Relaxed structures from a DFT study of an O vacancy near the interface of amorphous HfO2 on amorphous InGa3Zn2O8

They can include metastable forms and reference structures, such as a clean host or a free molecule. Learned potentials proposed many of the starting structures, and made any amorphous part.

A periodic cell (Ga60Hf80In20O319Zn40, charge +1, net moment 1 μB), relaxed in HSE06:
519
Lattice="11 11 0 -11 11 0 0 0 25.96" pbc="T T T"
O -4.761 8.396 0.022
O 6.263 8.421 0.006
O -2.802 12.458 0.013
Ga 0.853 15.836 0.136
Ga 0.836 4.809 0.176
O 0.652 1.329 0.403
O 0.648 12.349 0.423
Ga 1.801 9.344 0.565
Ga -9.218 9.361 0.573
O 4.487 5.752 0.733
O -6.76 10.975 0.683
O 4.301 10.981 0.67
O 4.491 16.745 0.725
O 0.441 19.109 0.844
O -0.731 5.814 0.929
O 0.474 8.082 0.874
O -7.589 8.45 0.904
O 3.438 8.454 0.9
O -0.715 16.828 0.883
Zn 4.772 12.888 0.996
In -1.253 2.428 1.105
Zn -6.264 12.834 1.131
In -1.192 13.43 1.119
O -3.269 9.949 1.289
O 7.735 9.96 1.276
O 1.817 5.49 1.647
O 1.81 16.512 1.633
O -3.782 16.76 1.56
O -3.826 5.835 1.69
Zn 7.077 7.916 1.729
Zn -3.67 11.827 1.739
Zn 7.302 11.84 1.698
Zn -3.938 7.946 1.782
In -1.201 9.772 1.84
In -1.217 20.777 1.822
O -9.964 10.365 1.965
O 1.065 10.359 1.959
Zn -5.299 15.571 2.04
Ga -6.518 9.754 2.102
Ga 4.515 9.762 2.094
O 6.22 13.611 2.143
Zn 5.696 15.57 2.068
Ga -9.615 12.281 2.166
Ga 1.422 12.278 2.165
O 3.164 13.02 2.196
O -4.774 13.611 2.168
Ga 0.496 17.758 2.236
Ga 0.516 6.75 2.267
O -7.871 13.01 2.256
O -2.024 18.739 2.332
O 0.578 3.022 2.399
In 3.465 6.755 2.444
O -2.007 7.753 2.353
O 0.601 14.026 2.406
In 3.447 17.751 2.446
O -2.104 3.719 2.547
Ga -2.121 5.607 2.539
O -1.633 11.833 2.475
O 9.351 11.842 2.466
O -2.08 14.715 2.545
Ga -2.123 16.601 2.508
Zn 2.61 3.844 2.71
Zn 2.606 14.843 2.687
O 5.236 8.053 2.841
O -5.797 8.061 2.851
O -5.24 11.034 2.978
O 5.79 11.038 2.978
O 1.732 7.827 3.143
O 1.703 18.834 3.125
O 4.232 4.907 3.36
O 4.215 15.908 3.361
O -0.416 5.784 3.54
O -7.667 10.131 3.497
O 3.363 10.149 3.482
O -0.433 16.791 3.518
Zn -3.444 13.886 3.625
Zn 7.543 13.875 3.62
Ga -9.509 9.63 3.735
Ga 1.529 9.638 3.725
Zn 4.064 12 3.714
Zn -6.989 11.96 3.776
Ga 0.151 4.062 3.896
Ga 0.144 15.071 3.89
O -0.713 9.615 3.975
O -0.73 20.61 3.959
O -9.843 11.738 4.097
O 1.172 11.744 4.082
O -2.823 6.032 4.303
O -2.868 17.03 4.253
In -1.976 7.946 4.495
Ga -4.267 10.64 4.468
Ga 6.745 10.643 4.476
In -0.916 11.771 4.502
In 10.074 11.771 4.502
In -1.981 18.931 4.481
O 1.888 4.295 4.561
O 1.879 15.291 4.555
Ga -5.585 7.867 4.707
Ga 5.437 7.866 4.704
O -3.931 8.873 4.675
O 7.082 8.878 4.691
O 3.489 6.905 4.875
O -2.978 11.943 4.938
O 8.024 11.953 4.947
O 3.461 17.899 4.879
O -0.758 2.952 5.04
O -0.762 13.958 5.037
O -4.393 14.552 5.111
O 6.599 14.557 5.102
Ga 3.462 5.06 5.152
Ga 3.448 16.053 5.154
O -7.341 12.949 5.321
O 3.679 12.96 5.278
Ga -3.798 5.186 5.562
O 1.605 9.296 5.574
Ga -3.793 16.186 5.561
O 1.58 20.278 5.582
O -5.115 6.435 5.717
O 5.904 6.444 5.73
O -5.146 11.242 5.965
O 5.863 11.248 5.971
In -9.131 12.244 6.046
In 1.897 12.253 6.017
Ga 2.761 8.029 6.116
Ga 2.745 19.022 6.127
Zn -5.944 13.902 6.183
Zn 5.06 13.898 6.181
O -6.446 8.694 6.327
O 4.566 8.699 6.331
O -1.29 7.902 6.449
O -1.294 18.888 6.436
O -0.206 11.323 6.546
O -0.213 0.318 6.558
Zn 0.003 9.317 6.669
Zn -0.01 20.31 6.693
Ga -0.582 3.4 6.809
O 4.074 4.542 6.824
Ga -3.552 12.104 6.755
Ga 7.45 12.11 6.769
Ga -0.565 14.395 6.806
O 4.06 15.529 6.829
Ga -6.281 10.38 7.095
Ga 4.728 10.386 7.099
O 1.014 2.634 7.336
O -0.486 5.149 7.282
O -3.076 5.189 7.282
O 1.036 13.629 7.321
O -0.465 16.14 7.295
O -3.055 16.183 7.277
Zn -5.353 7.241 7.41
Zn 5.639 7.249 7.418
O -7.995 10.992 7.39
O 3.013 11.009 7.38
O -1.929 2.322 7.586
Ga -1.9 6.617 7.616
O -4.679 13.316 7.576
O -1.917 13.325 7.584
O 6.315 13.32 7.586
Ga -1.886 17.61 7.618
O 2.026 7.444 7.689
O 2.028 18.439 7.71
O -2.701 10.768 7.79
O 8.302 10.769 7.798
O -3.611 7.654 8.228
O 7.387 7.652 8.24
Ga -1.084 11.638 8.199
Ga 9.917 11.642 8.215
Zn 0.9 5.91 8.254
Zn 0.908 16.909 8.283
O -5.23 10.389 8.582
O 5.769 10.403 8.592
In -3.329 3.617 8.697
O 0.381 9.841 8.654
In -3.32 14.606 8.7
O 0.391 20.839 8.665
Ga 4.208 4.688 8.76
Ga -3.569 9.419 8.846
Ga 4.201 15.681 8.761
O -6.47 6.678 8.883
O 4.527 6.668 8.895
Ga 7.432 9.427 8.851
Ga -8.813 10.368 8.923
Ga 2.184 10.354 8.895
Zn 1.744 2.694 9.038
Zn 1.774 13.667 9.021
O -7.249 13.901 9.129
O -0.824 6.915 9.203
Zn -5.491 12.49 9.161
Zn 5.496 12.513 9.189
O 3.764 13.887 9.155
O -0.818 17.911 9.204
Ga 2.823 7.406 9.426
Ga 2.836 18.409 9.441
O -4.994 15.649 9.546
O 2.33 5.495 9.577
O -7.563 9.194 9.6
O 3.442 9.187 9.562
O 5.99 15.655 9.555
O 2.367 16.48 9.592
Ga -0.301 8.712 9.999
O -9.041 11.816 9.987
O 1.956 11.789 9.979
O -1.091 12.009 10.037
O 9.921 12.008 10.05
Ga -0.288 19.726 10.021
O -2.077 9.344 10.127
O 8.935 9.348 10.128
O -3.824 13.059 10.111
O 7.17 13.084 10.13
In -4.696 6.651 10.185
In 6.341 6.652 10.166
O -2.156 4.187 10.448
O -4.601 8.838 10.48
O 6.412 8.852 10.48
O -2.177 15.174 10.486
O 1.317 7.872 10.582
O 1.321 18.856 10.593
Ga -1.463 5.887 10.674
Ga -6.154 9.886 10.689
Ga 4.839 9.876 10.678
O -6.17 11.702 10.745
Ga -1.462 16.884 10.675
O 1.081 3.199 10.765
O 4.831 11.693 10.774
O 1.114 14.17 10.756
Ga -2.693 11.922 11
Ga 8.323 11.966 11.015
Zn 0.489 11.471 11.145
In -7.625 13.067 11.147
Zn 0.511 0.525 11.187
O -2.873 6.879 11.167
In 3.339 13.011 11.181
O -2.852 17.891 11.175
Ga 1.814 4.869 11.39
Ga 1.843 15.838 11.386
O 3.504 4.092 11.647
Zn -3.781 14.445 11.643
Zn 7.294 14.51 11.614
O -0.049 5.381 11.705
Ga -3.074 8.812 11.677
Ga 7.936 8.844 11.672
O 3.519 15.026 11.712
O -0.02 16.358 11.654
O 0.074 9.634 11.839
O 0.105 20.655 11.841
O 5.204 6.628 11.893
O -5.916 6.671 11.877
In -0.71 14.143 11.996
In -0.668 3.16 12.095
O -3.34 10.69 12.196
O 7.689 10.731 12.213
O 4.464 9.33 12.374
O -6.497 9.4 12.412
Ga 4.759 5.03 12.528
Ga 1.131 8.09 12.479
O -2.603 13.07 12.505
O 8.437 13.12 12.514
Ga 4.74 16.047 12.528
Ga 1.143 19.08 12.483
O 2.081 6.398 12.803
O 2.092 17.35 12.795
O 0.123 1.338 12.929
O 2.882 12.008 12.939
O -8.064 12.099 12.912
O 0.049 12.316 12.854
O -4.987 14.808 13.036
O 6.231 15.114 13.018
Zn -5.326 8.068 13.185
Zn 5.694 8.053 13.187
O 1.286 3.826 13.333
O 1.238 14.768 13.34
O -0.416 7.479 13.426
O -3.42 8.255 13.372
O 7.59 8.302 13.361
O -0.406 18.46 13.387
Zn -0.604 10.431 13.469
Zn 10.388 10.458 13.459
Zn 3.461 10.242 13.632
Zn -7.582 10.313 13.594
O -1.392 15.269 13.682
O -1.286 4.24 13.831
Hf 0.193 16.552 13.814
Hf 0.237 5.592 13.875
O 2.141 19.641 14.046
Hf 1.778 2.119 14.125
O 2.091 8.671 14.058
Hf -3.575 11.817 14.064
Hf 7.451 11.84 14.101
Hf 1.638 13.021 14.087
O 4.247 5.313 14.314
O 4.262 16.229 14.361
Zn -2.046 7.562 14.526
Zn -2.06 18.58 14.508
Hf 3.164 6.975 14.68
O -2.084 10.715 14.72
O 8.899 10.697 14.744
Hf 3.153 17.915 14.675
O 5.787 13.057 14.771
O -5.265 12.834 14.889
O -6.057 7.858 14.979
O 4.898 7.999 14.959
O 0.427 10.681 15.111
Hf -5.711 14.79 15.14
Hf 5.688 15.032 15.093
O 0.372 21.554 15.122
O -4.774 10.452 15.251
O 6.107 10.642 15.266
O -2.48 13.154 15.309
O 8.591 13.151 15.348
O 1.613 16.702 15.296
O 1.651 5.748 15.351
O -7.88 10.804 15.446
O 3.247 10.653 15.523
O 3.11 13.54 15.505
O -7.801 13.903 15.451
O -3.993 15.933 15.52
O -1.012 16.948 15.547
O -0.911 5.963 15.647
Hf -2.16 15.189 15.603
O -3.707 5.06 15.66
O 0.711 1.964 15.833
Hf -1.877 4.129 15.817
O 0.545 13.057 15.789
Hf 10.021 11.817 16.108
Hf -1.055 11.87 16.094
Hf 4.618 11.986 16.121
O -3.078 18.882 16.137
O -2.941 7.892 16.192
Hf -9.409 9.428 16.156
Hf 1.57 9.451 16.169
Hf -6.198 11.563 16.298
Hf -4.784 8.714 16.39
Hf 6.142 8.878 16.413
O 2.707 7.691 16.605
O 2.698 18.641 16.584
O -0.025 19.07 16.728
O 0.003 8.111 16.797
O -0.06 15.084 16.935
O -0.001 4.037 17.005
Hf 0.613 17.15 16.992
Hf 0.683 6.196 17.08
O -5.68 14.969 17.142
O 5.401 14.969 17.096
Hf 1.95 2.99 17.184
Hf 1.848 13.948 17.153
O 5.443 7.209 17.544
O -6.194 9.761 17.475
O -0.957 10.402 17.52
O 10.058 10.359 17.525
O -5.468 7.178 17.636
O 5.946 12.204 17.628
O -2.602 15.343 17.583
O -4.871 12.188 17.724
Hf -1.9 19.47 17.724
O -2.518 4.243 17.754
Hf -1.866 8.484 17.832
O -7.397 12.762 17.83
Hf -4.257 16.617 17.765
O -1.351 1.802 17.904
Hf -4.127 5.556 17.869
O 4.911 9.734 17.9
O 7.456 9.674 17.903
O -8.824 10.043 17.924
O 2.148 10.075 17.924
O 3.484 12.85 17.904
O -1.487 12.856 17.935
O 2.188 4.841 18.022
O 2.117 15.804 17.985
O -3.565 9.621 18.065
Hf -7.317 8.064 18.42
Hf 3.665 8.1 18.436
O 1.031 12.688 18.557
O 1.211 1.806 18.654
O -2.741 6.8 18.73
Hf -0.987 14.721 18.719
O -2.813 17.837 18.664
Hf -5.668 13.815 18.84
Hf 5.268 13.805 18.828
O -0.259 16.794 18.847
Hf -0.873 3.609 18.91
O -0.226 5.724 18.915
O 1.661 7.511 19.026
O 1.699 18.538 19.056
Hf 6.406 10.921 19.216
Hf -0.754 11.446 19.199
Hf 10.092 11.37 19.28
Hf -8.241 11.469 19.308
Hf -4.343 11.065 19.366
Hf 2.686 11.47 19.358
O -4.923 15.777 19.436
O 6.156 15.672 19.5
O -0.907 19.417 19.542
O -0.863 8.419 19.617
O 3.823 17.356 19.601
O 3.839 6.453 19.678
O 6.913 13.055 19.808
Hf 1.798 5.621 19.93
O -3.969 13.18 19.882
Hf 1.747 16.611 19.881
O -7.428 9.419 20.01
O -6.238 11.946 20.005
O 4.618 11.931 20.009
O 3.275 9.415 20.113
O 8.359 10.791 20.109
O -2.168 15.516 20.141
O -10.161 10.753 20.176
O 0.824 10.75 20.234
O -2.427 10.971 20.244
O 0.787 3.883 20.339
O -2.076 4.465 20.313
O 0.586 14.862 20.278
O 4.175 14.434 20.438
Hf -1.589 17.488 20.397
O -1.03 2.03 20.452
Hf -1.523 6.455 20.478
O -6.756 14.411 20.466
Hf 0.878 19.74 20.524
Hf 0.978 8.744 20.564
O 6.134 9.743 20.926
O -4.695 9.815 20.965
Hf 4.739 5.337 21.17
O -8.509 12.522 21.166
O 2.315 12.633 21.151
Hf 4.708 16.318 21.177
O 0.419 6.745 21.298
Hf 7.532 14.296 21.262
Hf -3.345 14.376 21.345
O 0.373 17.763 21.262
O -2.939 18.687 21.333
O -2.878 7.682 21.368
Hf 0.67 2.231 21.483
Hf 0.487 13.321 21.565
O 2.637 16.591 21.7
O 2.682 5.556 21.761
Hf -6.511 9.072 21.84
Hf 8.08 9.632 21.802
Hf 4.374 9.04 21.881
Hf -2.772 9.629 21.853
O -0.742 20.466 21.912
O -4.392 4.932 22.009
O -5.692 7.193 21.957
O 5.282 7.181 22.032
O -0.635 9.431 22.014
Hf -6.701 12.987 22.023
Hf 4.17 13.01 22.013
O -4.385 15.961 21.981
O 2.322 19.452 22.042
O 2.302 8.393 22.157
O -1.616 13.848 22.277
O -1.894 16.68 22.428
O -1.884 5.706 22.542
O 4.214 10.956 22.533
O 6.183 13.168 22.509
O -6.629 10.969 22.569
O -4.59 13.172 22.617
O -2.342 2.773 22.877
O -6.71 14.914 22.94
O 4.205 14.981 22.899
Hf -3.769 6.69 22.962
Hf -3.77 17.693 22.957
Hf 1.676 17.802 23.031
O 0.515 3.397 23.099
Hf 1.634 6.73 23.089
O 0.769 14.495 23.137
O 0.464 0.897 23.215
O 0.421 11.955 23.275
O -3.871 8.752 23.435
O 7.136 8.739 23.461
O -2.265 10.711 23.55
O 8.672 10.748 23.474
Hf -1.133 15.294 23.651
Hf -0.34 21.142 23.723
Hf -1.295 4.261 23.785
Hf -0.249 10.135 23.818
O 0.37 19.211 23.943
O 0.414 8.181 24.042
O -6.762 8.892 23.999
O 4.252 8.909 24.028
O -7.798 12.67 24.037
O 3.223 12.7 24.061
O 3.109 6.334 24.414
Hf 7.091 13.232 24.393
O 0.311 16.782 24.429
O 3.093 17.345 24.389
O 0.287 5.746 24.488
O 5.803 5.943 24.488
O -5.223 5.977 24.465
O -2.957 14.881 24.525
Hf -7.087 10.811 24.584
Hf 3.964 10.843 24.574
Hf -4.105 13.173 24.606
Hf 1.294 2.123 24.671
O 6.084 11.32 24.686
Hf 1.338 13.139 24.692
O -2.562 17.707 24.723
Hf 4.099 4.507 24.793
O -2.607 6.812 24.78
O -4.914 11.256 24.791
Hf 4.134 15.48 24.784
O -2.957 3.991 24.96
O -9.088 10.295 24.972
O 1.904 10.322 24.978
Hf -3.477 9.863 25.137
Hf 7.509 9.95 25.125
Hf -0.799 18.343 25.346
Hf -0.801 7.322 25.402
Hf -6.395 7.444 25.365
Hf 4.65 7.445 25.369
O 5.433 14.028 25.412
O -0.335 3.448 25.501
O 2.308 3.801 25.453
O -1.357 9.409 25.531
O -5.646 14.029 25.549
O -0.346 14.476 25.458
O 2.342 14.808 25.511
O -1.392 20.405 25.459
Zn -3.654 16.36 25.662
Zn -3.753 5.522 25.778
O 8.208 12.346 25.881
